Relaxed structures: P63/mmc Pm(0001) on F-43m NiMnSb(111)

4 cells of Pm(0001) on 3 of NiMnSb(111), with [2-1-10] along [2-1-1]; the film is strained by −1.9% and −1.9% in the plane and +2.5% along its normal. The learned potential PET-MAD placed the film on the substrate, for up to three pairs of terminations. DFT then relaxed up to 6 Å on each side of the interface, with the rest of the substrate held and the rest of the film rigid, and the same atoms of each slab alone.

The interface (Mn12Ni12Pm16Sb12), relaxed in r2SCAN+rVV10:
52
Lattice="0 7.185 0 -6.2224 -3.5925 0 0 0 38.4" pbc="T T F"
Sb -2.074 -1.198 7.5
Sb -4.148 2.395 7.5
Sb 0 2.395 7.5
Ni -4.148 -2.395 8.347
Ni -2.074 1.198 8.347
Ni 0 4.79 8.347
Mn -4.148 0 9.194
Mn 0 0 9.194
Mn -2.074 3.593 9.194
Sb -4.148 -2.395 10.887
Sb -2.074 1.198 10.887
Sb 0 4.79 10.887
Ni -4.148 0 11.734
Ni 0 0 11.734
Ni -2.074 3.593 11.734
Mn -2.074 -1.198 12.581
Mn -4.148 2.395 12.581
Mn 0 2.395 12.581
Sb -4.148 0 14.275
Sb 0 0 14.275
Sb -2.074 3.593 14.275
Ni -2.074 -1.198 15.134
Ni -4.147 2.395 15.108
Ni 0 2.395 15.131
Mn -4.147 -2.384 15.976
Mn -2.061 1.191 15.977
Mn -0.008 4.783 15.976
Sb -4.146 2.395 17.614
Sb -6.221 -1.197 17.689
Sb -2.075 -1.195 17.692
Ni -4.15 -2.395 18.602
Ni -6.22 1.199 18.601
Ni -2.071 1.199 18.608
Mn -4.147 0.039 19.128
Mn -6.185 3.571 19.124
Mn -2.105 3.577 19.123
Pm -4.123 2.393 21.125
Pm -4.087 -1.589 21.521
Pm -1.341 0.771 21.531
Pm -0.68 4.378 21.515
Pm -4.941 0.565 24.456
Pm -2.007 2.541 24.478
Pm -5.183 4.096 24.48
Pm -1.97 5.989 24.49
Pm -4.035 -1.191 27.447
Pm -0.924 0.605 27.447
Pm -4.035 2.401 27.447
Pm -0.924 4.197 27.447
Pm -6.125 -1.202 30.443
Pm -3.014 0.594 30.443
Pm -6.125 2.39 30.443
Pm -3.014 4.187 30.443

The strained slab of P63/mmc Pm(0001) alone (Pm16), relaxed in r2SCAN+rVV10:
16
Lattice="0 7.185 0 -6.2224 -3.5925 0 0 0 22.4" pbc="T T F"
Pm -3.887 -1.227 6.913
Pm -0.779 0.577 6.941
Pm -3.883 2.374 6.924
Pm -0.783 4.159 7.021
Pm -4.934 0.574 9.79
Pm -1.827 2.349 9.81
Pm -4.924 4.168 9.785
Pm -1.805 5.955 9.797
Pm -3.875 -1.213 12.826
Pm -0.763 0.584 12.826
Pm -3.875 2.38 12.826
Pm -0.763 4.176 12.826
Pm -5.965 -1.224 15.822
Pm -2.854 0.573 15.822
Pm -5.965 2.369 15.822
Pm -2.854 4.165 15.822
